Relaxed surfaces of Li2Na2O4Ca8Sb3Bi (Pmmm)

Miller indices refer to the conventional cell with roughly a = 6.7 Å, b = 6.7 Å, c = 9.0 Å. A slab's termination, or an adsorbate's site, needn't be the most stable one. Unless it was free, the lattice is the bulk crystal's, which may come from another functional.

A (102) slab (3 Bi, 24 Ca, 6 Li, 6 Na, 12 O and 9 Sb atoms), relaxed in r2SCAN+rVV10 with the first 24 atoms held:
60
Lattice="6.728 0 0 0 16.1816 0 0 0 26.2466" pbc="T T F"
Ca 1.678 12.908 11.245
Ca 5.05 12.908 11.245
Ca 1.678 4.832 11.267
Ca 5.05 4.832 11.267
O 3.364 11.45 12.082
Na 0 7.474 12.187
Sb 3.364 7.474 12.187
Li 0 15.565 12.187
Bi 3.364 15.565 12.187
O 3.364 3.499 12.292
Ca 1.678 2.04 13.129
Ca 5.05 2.04 13.129
Ca 1.678 10.117 13.107
Ca 5.05 10.117 13.107
O 0 0.572 13.969
Sb 0 4.675 14.054
Li 3.364 4.675 14.054
O 0 8.777 14.14
Sb 0 12.765 14.054
Na 3.364 12.765 14.054
Ca 1.678 7.309 14.98
Ca 5.05 7.309 14.98
Ca 1.678 15.414 15.002
Ca 5.05 15.414 15.002
Ca 4.562 2.389 7.673
Ca 4.421 10.521 7.826
Bi 3.329 5.106 8.324
Na 0.239 12.916 8.393
Sb 3.419 13.244 8.395
O 3.555 0.843 8.612
Li 0.154 4.917 8.786
O 3.458 9.048 8.895
Ca 1.757 7.745 9.345
Ca 1.816 15.84 9.323
Ca 5.012 7.597 9.506
Ca 5.081 15.705 9.517
Sb 6.695 2.226 10.181
O 0.033 6.188 10.214
Sb 6.7 10.258 10.206
Na 3.222 2.278 10.32
O 0.072 14.395 10.365
Li 3.243 10.232 10.464
Li 6.637 10.036 15.759
Na 6.576 1.782 15.918
O 3.429 5.825 15.851
Sb 3.325 1.833 16.071
Bi 3.338 9.977 16.069
O 3.398 14.065 16.053
Ca 1.701 4.519 16.703
Ca 1.64 12.674 16.769
Ca 5.173 4.394 16.89
Ca 5.129 12.53 16.909
O 0.09 11.215 17.366
Li 3.583 15.351 17.465
O 0.176 3.205 17.617
Sb 0.046 6.975 17.836
Sb 6.683 15.156 17.833
Na 3.585 7.292 17.852
Ca 1.004 9.711 18.434
Ca 1.162 1.644 18.554

A (102) slab (3 Bi, 24 Ca, 6 Li, 6 Na, 12 O and 9 Sb atoms), relaxed in r2SCAN+rVV10 with the first 26 atoms held:
60
Lattice="6.728 0 0 0 16.1816 0 0 0 26.1199" pbc="T T F"
O 3.364 0.867 11.14
Li 0 4.983 11.245
Bi 3.364 4.983 11.245
Na 0 13.074 11.245
Sb 3.364 13.074 11.245
O 3.364 9.098 11.35
Ca 1.678 7.639 12.187
Ca 5.05 7.639 12.187
Ca 1.678 15.716 12.165
Ca 5.05 15.716 12.165
O 0 6.171 13.027
Sb 0 2.183 13.113
Na 3.364 2.183 13.113
Sb 0 10.274 13.113
Li 3.364 10.274 13.113
O 0 14.377 13.198
Ca 1.678 12.908 14.038
Ca 5.05 12.908 14.038
Ca 1.678 4.832 14.06
Ca 5.05 4.832 14.06
O 3.364 11.45 14.875
Na 0 7.474 14.98
Sb 3.364 7.474 14.98
Li 0 15.565 14.98
Bi 3.364 15.565 14.98
O 3.364 3.499 15.085
Na 0 1.74 7.013
Sb 3.364 2.79 7.402
Bi 3.364 10.649 7.467
O 3.364 14.363 7.649
Li 0 10.439 7.83
Li 3.364 16.112 7.788
Ca 1.713 13.365 8.398
Ca 5.015 13.365 8.398
Ca 1.586 5.007 8.603
Ca 5.142 5.007 8.603
Na 3.364 7.995 9.208
Sb 0 7.708 9.331
O 0 11.716 9.3
Sb 0 15.816 9.383
O 0 3.801 9.515
Ca 1.72 2.144 10.155
Ca 5.008 2.144 10.155
Ca 1.698 10.465 10.301
Ca 5.03 10.465 10.301
Ca 1.604 10.054 15.792
Ca 5.124 10.054 15.792
Ca 1.626 2.138 15.878
Ca 5.102 2.138 15.878
O 0 0.496 16.709
O 0 8.731 16.833
Sb 0 4.61 16.862
Na 3.364 12.634 16.908
Sb 0 12.781 16.965
Li 3.364 4.8 17.053
Ca 1.565 15.434 17.588
Ca 5.163 15.434 17.588
Ca 1.619 7.11 17.685
Ca 5.109 7.11 17.685
O 3.364 6.216 18.275

A (012) slab (3 Bi, 24 Ca, 6 Li, 6 Na, 12 O and 9 Sb atoms), relaxed in r2SCAN+rVV10 with the first 24 atoms held:
60
Lattice="6.7308 0 0 0 16.177 0 0 0 26.2452" pbc="T T F"
Ca 1.687 3.261 11.245
Ca 5.043 3.261 11.245
Ca 1.687 11.335 11.266
Ca 5.043 11.335 11.266
O 3.365 4.726 12.086
Li 0 0.612 12.191
Sb 3.365 0.612 12.191
Na 0 8.701 12.191
Sb 3.365 8.701 12.191
O 3.365 12.675 12.297
Ca 1.687 6.066 13.117
Ca 5.043 6.066 13.117
Ca 1.687 14.14 13.138
Ca 5.043 14.14 13.138
O 0 15.6 13.973
Bi 0 3.41 14.059
Na 3.365 3.41 14.059
O 0 7.397 14.144
Sb 0 11.499 14.059
Li 3.365 11.499 14.059
Ca 1.687 0.754 15.001
Ca 5.043 0.754 15.001
Ca 1.687 8.857 14.979
Ca 5.043 8.857 14.979
Ca 4.423 13.762 7.66
Ca 2.329 5.659 7.83
Sb 3.352 2.943 8.399
Na 6.538 3.267 8.402
Sb 3.313 11.064 8.428
O 3.478 15.334 8.618
Li 0.168 11.242 8.777
O 3.303 7.131 8.889
Ca 1.754 0.378 9.327
Ca 4.992 8.467 9.323
Ca 5.005 0.46 9.538
Ca 1.744 8.552 9.532
Bi 6.675 13.949 10.145
Sb 0.031 5.922 10.207
O 0.004 9.983 10.214
Na 3.21 13.918 10.348
O 0.001 1.787 10.371
Li 3.523 5.945 10.461
Li 0.15 6.169 15.794
O 3.371 10.341 15.848
Na 6.56 14.391 15.921
Sb 3.396 6.191 16.038
O 3.37 2.112 16.055
Sb 3.307 14.339 16.079
Ca 5.1 3.541 16.742
Ca 1.656 11.675 16.688
Ca 1.628 3.639 16.949
Ca 5.118 11.772 16.907
O 6.661 4.966 17.374
Li 3.529 0.833 17.474
O 0.128 12.967 17.618
Sb 6.685 1.029 17.835
Na 3.207 8.866 17.848
Bi 6.724 9.19 17.936
Ca 5.672 6.426 18.436
Ca 1.112 14.519 18.572

A (110) slab (3 Bi, 24 Ca, 6 Li, 6 Na, 12 O and 9 Sb atoms), relaxed in r2SCAN+rVV10 with the first 20 atoms held:
60
Lattice="8.9795 0 0 0 9.5168 0 0 0 26.9226" pbc="T T F"
Ca 2.258 0.011 12.269
Ca 6.722 0.011 12.269
Sb 0 2.384 12.269
Sb 4.49 2.384 12.269
Ca 2.258 4.757 12.268
Ca 6.722 4.757 12.268
Bi 0 7.143 12.269
Sb 4.49 7.143 12.269
Na 0 0.006 14.648
O 2.371 0.006 14.648
Li 4.49 0.006 14.648
O 6.608 0.006 14.648
Ca 2.258 2.385 14.641
Ca 6.722 2.385 14.641
Li 0 4.764 14.648
O 2.142 4.764 14.648
Na 4.49 4.764 14.648
O 6.838 4.764 14.648
Ca 2.258 7.144 14.654
Ca 6.722 7.144 14.654
Bi 0 2.407 7.449
Ca 2.34 4.803 7.492
Ca 6.639 4.803 7.492
Ca 2.211 9.479 7.49
Ca 6.768 9.479 7.49
Sb 4.49 2.365 7.565
Sb 0 7.121 7.598
Sb 4.49 7.168 7.582
Na 4.49 0.012 9.822
Na 0 4.762 9.81
Li 4.49 4.751 9.812
Li 0 9.496 9.805
O 2.125 0.006 9.902
O 6.855 0.006 9.902
Ca 2.247 2.382 9.868
Ca 6.732 2.382 9.868
O 2.38 4.759 9.903
O 6.599 4.759 9.903
Ca 2.265 7.139 9.875
Ca 6.714 7.139 9.875
Ca 2.299 0 17.008
Ca 6.68 0 17.008
Ca 2.222 4.773 17.007
Ca 6.758 4.773 17.007
Bi 0 2.381 17.128
Sb 4.49 2.392 17.128
Sb 0 7.149 17.136
Sb 4.49 7.136 17.134
Li 4.49 4.769 19.119
Li 0 9.514 19.11
O 2.101 0.002 19.288
O 6.878 0.002 19.288
O 2.399 4.766 19.292
O 6.58 4.766 19.292
Ca 2.248 7.146 19.439
Ca 6.732 7.146 19.439
Na 4.49 0.001 19.485
Ca 2.27 2.385 19.451
Ca 6.71 2.385 19.451
Na 0 4.768 19.455

A (100) slab (2 Bi, 16 Ca, 4 Li, 4 Na, 8 O and 6 Sb atoms), relaxed in r2SCAN+rVV10 with the first 16 atoms held:
40
Lattice="6.728 0 0 0 8.9795 0 0 0 28.4816" pbc="T T F"
Li 0 0 12.553
Bi 3.364 0 12.553
O 0 2.142 12.553
Na 0 4.49 12.553
Sb 3.364 4.49 12.553
O 0 6.838 12.553
Ca 1.678 2.258 14.241
Ca 5.05 2.258 14.241
Ca 1.678 6.722 14.241
Ca 5.05 6.722 14.241
Sb 0 0 15.919
Na 3.364 0 15.919
O 3.364 2.371 15.919
Sb 0 4.49 15.919
Li 3.364 4.49 15.919
O 3.364 6.608 15.919
Ca 5.062 2.359 7.843
Ca 5.062 6.621 7.843
Sb 6.613 0 9.024
Na 3.171 0 9.113
Sb 6.72 4.49 9.148
O 3.522 2.421 9.307
O 3.522 6.558 9.307
Li 3.397 4.49 9.489
Ca 1.658 2.263 10.675
Ca 1.658 6.716 10.675
Ca 5.054 2.218 10.988
Ca 5.054 6.761 10.988
Ca 1.683 2.298 17.483
Ca 1.683 6.682 17.483
Ca 5.022 2.255 17.776
Ca 5.022 6.725 17.776
Li 0.02 0 18.971
O 0.147 2.087 19.148
O 0.147 6.892 19.148
Na 6.52 4.49 19.344
Bi 3.408 0 19.405
Sb 3.237 4.49 19.447
Ca 1.654 2.151 20.644
Ca 1.654 6.829 20.644

A (110) slab (6 Bi, 48 Ca, 12 Li, 12 Na, 24 O and 18 Sb atoms), relaxed in r2SCAN+rVV10:
120
Lattice="9.5168 0 0 0 17.9589 0 0 0 29.308" pbc="T T F"
Na 9.496 17.939 7.545
Ca 2.374 11.014 7.586
Ca 7.148 10.978 7.605
O 4.771 11.275 7.615
Na 4.771 13.447 7.597
O 0 15.596 7.595
Ca 2.343 15.64 7.603
Ca 7.18 15.644 7.619
O 4.77 15.73 7.612
O 0 11.462 7.662
Li 9.515 13.341 7.94
Li 4.786 17.558 7.959
Bi 2.433 0.119 9.631
Sb 7.088 0.08 9.655
Sb 7.181 13.45 9.826
Sb 2.345 13.454 9.823
Ca 4.771 2.57 9.906
Ca 4.779 6.643 9.925
Ca 9.504 6.76 9.931
Bi 2.41 8.918 9.914
Ca 9.515 11.018 9.894
Ca 4.769 11.136 9.871
Ca 0 15.81 9.934
Ca 9.512 2.439 9.984
Sb 2.348 4.549 9.997
Sb 7.178 4.547 9.987
Sb 7.12 8.946 9.974
Ca 4.765 15.547 9.97
Na 4.765 0.056 12.158
O 4.763 2.407 12.235
Na 0.009 13.451 12.211
O 4.76 15.617 12.245
O 0.007 15.874 12.234
O 0.004 2.142 12.253
Ca 2.401 2.334 12.265
Ca 7.124 2.333 12.256
Na 0.006 4.551 12.312
Li 4.755 4.565 12.264
O 4.763 6.622 12.318
Ca 2.381 6.744 12.296
Ca 7.142 6.737 12.294
O 0.003 6.897 12.326
Na 4.767 8.975 12.269
Li 9.504 8.96 12.264
O 0.007 11.1 12.31
Ca 2.38 11.198 12.27
Ca 7.144 11.213 12.265
O 4.76 11.364 12.308
Ca 2.379 15.734 12.261
Ca 7.146 15.726 12.251
Li 0.011 0.074 12.392
Li 4.757 13.4 12.376
Sb 2.371 0.024 14.57
Bi 7.152 0.024 14.576
Sb 2.39 13.492 14.579
Sb 7.136 13.492 14.581
Ca 0.012 15.701 14.646
Ca 4.755 15.76 14.636
Ca 0.013 2.275 14.655
Ca 4.755 2.269 14.654
Sb 2.378 4.512 14.729
Sb 7.149 4.512 14.727
Ca 4.756 6.721 14.662
Ca 0.014 6.781 14.672
Sb 2.397 9.003 14.738
Bi 7.133 9.004 14.732
Ca 0.013 11.249 14.654
Ca 4.755 11.254 14.653
Li 0.011 4.421 16.932
Li 4.758 9.054 16.916
O 4.761 2.121 16.998
Ca 2.388 2.219 17.038
Ca 7.141 2.234 17.043
O 0.009 2.385 17
Ca 2.389 6.755 17.047
Ca 2.367 11.313 17.043
Li 0.013 13.544 17.044
Na 4.762 13.53 16.996
O 0.005 15.602 16.99
Ca 2.387 15.723 17.012
Ca 7.143 15.716 17.015
O 4.766 15.877 16.982
Li 4.781 17.94 17.044
Na 0.001 17.955 17.039
Na 4.76 4.472 17.097
O 0.008 6.638 17.063
Ca 7.139 6.747 17.057
O 4.761 6.894 17.074
Na 0.003 9.036 17.15
O 4.764 11.122 17.055
Ca 7.161 11.313 17.052
O 0.005 11.386 17.073
Ca 0.004 6.568 19.338
Ca 4.773 11.418 19.325
Sb 2.42 13.528 19.311
Sb 7.107 13.526 19.321
Sb 7.165 17.926 19.334
Ca 4.77 2.038 19.414
Ca -0.001 2.156 19.437
Ca 4.768 6.83 19.374
Ca 9.514 11.549 19.402
Ca 9.506 15.623 19.383
Ca 4.781 15.74 19.377
Bi 2.359 17.897 19.394
Sb 2.423 4.474 19.485
Sb 7.104 4.47 19.482
Bi 2.335 9.099 19.677
Sb 7.198 9.059 19.653
Li 9.499 8.578 21.349
Li 4.77 4.362 21.368
O 4.769 2.482 21.646
Ca 2.394 2.034 21.722
Ca 7.137 1.998 21.703
O 9.514 2.296 21.693
Na 9.514 4.467 21.711
O 4.768 6.616 21.713
Ca 2.425 6.661 21.705
Ca 7.105 6.665 21.689
O 9.515 6.75 21.696
Na 4.789 8.959 21.763

A (112) slab (8 Bi, 64 Ca, 16 Li, 16 Na, 32 O and 24 Sb atoms), relaxed in r2SCAN+rVV10 with the first 64 atoms held:
160
Lattice="16.177 0 0 -4.9843 15.3949 0 0 0 28.1013" pbc="T T F"
O 11.45 3.444 12.326
O 6.173 7.283 12.343
O 0.87 11.141 12.326
O -4.407 14.98 12.343
Ca 2.037 1.466 12.432
Ca 10.111 1.476 12.413
Sb -0.612 3.393 12.418
Sb 7.476 3.393 12.418
Ca 4.842 5.309 12.423
Ca 12.916 5.319 12.404
Bi 2.186 7.241 12.418
Sb 10.275 7.241 12.418
Ca -0.47 9.174 12.413
Ca 7.633 9.163 12.432
Sb -3.104 11.09 12.418
Sb 4.984 11.09 12.418
Ca 2.336 13.017 12.404
Ca 10.438 13.006 12.423
Sb -0.306 14.939 12.418
Bi 7.782 14.939 12.418
O 3.502 3.342 12.51
O -1.801 7.2 12.493
O 9.099 11.039 12.51
O 3.795 14.897 12.493
Ca 7.32 0.573 14.041
Ca 10.111 4.411 14.041
Ca 12.916 8.27 14.041
Ca -0.47 12.108 14.041
Ca 15.423 0.562 14.06
Li 4.678 2.487 14.051
Na 12.767 2.487 14.051
Ca 2.037 4.401 14.06
Li -0.612 6.335 14.051
Na 7.476 6.335 14.051
Ca 4.842 8.26 14.06
Na 2.186 10.184 14.051
Li 10.275 10.184 14.051
Ca 7.633 12.098 14.06
Na -3.104 14.033 14.051
Li 4.984 14.033 14.051
O 5.854 1.632 15.591
O 0.577 5.471 15.608
O 11.45 9.329 15.591
O 6.173 13.169 15.608
Sb 1.88 1.581 15.683
Sb 9.969 1.581 15.683
Ca -0.754 3.497 15.688
Ca 7.32 3.507 15.67
Sb 4.678 5.429 15.683
Bi 12.767 5.429 15.683
Ca 2.037 7.351 15.697
Ca 10.111 7.362 15.678
Sb -0.612 9.278 15.683
Sb 7.476 9.278 15.683
Ca -3.261 11.205 15.67
Ca 4.842 11.194 15.688
Bi 2.186 13.127 15.683
Sb 10.275 13.127 15.683
Ca 7.633 15.049 15.697
Ca -0.47 15.059 15.678
O 14.083 1.53 15.775
O 8.78 5.388 15.758
O 3.502 9.227 15.775
O -1.801 13.085 15.758
Na 12.947 2.248 7.55
Ca 2.376 4.227 7.643
Na -2.653 13.666 7.583
Ca 13.229 8.086 7.747
Ca 15.747 0.215 7.835
Ca 10.391 4.204 7.921
Li 4.945 2.292 8.109
Li -0.324 6.199 8.083
Bi 2.274 1.331 8.736
Sb 13.172 5.19 8.801
O 0.86 5.074 8.925
Ca 5.172 10.977 8.921
Sb 10.334 1.386 8.97
Sb 4.936 5.017 8.97
Sb -0.281 8.865 8.978
O 14.418 1.373 9.05
Ca 2.812 7.45 9.106
Bi 7.814 9.029 9.088
Sb 10.702 12.938 9.056
Ca 7.725 14.421 9.061
O 11.942 8.985 9.154
Sb 2.473 12.877 9.177
Ca 0.09 14.67 9.161
O 6.051 1.458 9.254
Ca 7.589 3.121 9.264
Ca -0.455 3.236 9.312
Ca 10.314 7.225 9.302
Ca -2.67 11.008 9.341
O 6.385 12.865 9.337
O 9.169 5.091 9.37
O -1.523 12.935 9.378
O 3.894 9.16 9.525
Na 7.596 0.308 10.545
Ca 7.462 6.283 10.597
Li -0.076 12.094 10.62
Ca 12.833 2.316 10.734
Ca 10.422 10.137 10.661
Ca 2.348 10.223 10.696
Na 7.739 11.781 10.698
Ca 5.021 13.815 10.747
Na 2.284 4.385 10.77
Li 5.171 8.523 10.782
Ca -2.895 13.938 10.818
Li 15.465 0.233 10.948
Ca -0.384 6.268 10.893
Na 13.075 8.156 10.883
Ca 4.874 2.299 10.958
Li 10.09 4.351 10.988
Li 15.257 0.423 17.148
Li 9.857 4.468 17.135
Ca 4.534 2.652 17.177
Ca -0.745 6.504 17.196
Li -0.4 12.342 17.224
Na 1.965 4.586 17.319
Ca 7.363 6.551 17.327
Na 12.781 8.447 17.292
Ca 10.03 10.239 17.277
Na 6.993 0.646 17.419
Ca 12.572 2.5 17.359
Li 4.84 8.707 17.375
Na 7.278 12.193 17.449
Ca 4.835 14.049 17.362
Ca 2.157 10.32 17.481
Ca -3.249 14.048 17.457
O 5.951 7.655 18.572
O 0.53 11.476 18.717
O 3.465 15.059 18.742
O -4.796 15.332 18.732
Ca 1.758 1.604 18.777
Ca 12.518 5.548 18.826
O 8.74 11.161 18.755
Ca -0.664 9.678 18.865
Sb 4.645 11.317 18.917
Ca 9.522 1.452 18.998
Ca 4.647 6.064 18.959
Sb 10 7.467 19.006
Ca 9.834 12.938 19.022
Sb -0.648 15.319 18.966
Bi 7.003 3.638 19.07
O 11.085 3.736 19.106
Sb 1.681 7.381 19.127
Ca 7.167 9.537 19.122
Bi -3.482 11.296 19.116
Ca 2.121 13.305 19.071
Sb 7.468 15.235 19.111
O 3.048 3.513 19.202
O -2.277 7.433 19.205
Sb -1.001 3.721 19.343
Li 4.512 2.53 20.004
Li -0.889 6.59 20.05
Ca 15.082 0.744 20.169
Ca 9.509 4.795 20.206
Na -0.963 12.649 20.165
Ca 1.72 4.66 20.417
Ca 12.427 8.585 20.374
Na 12.391 2.603 20.567
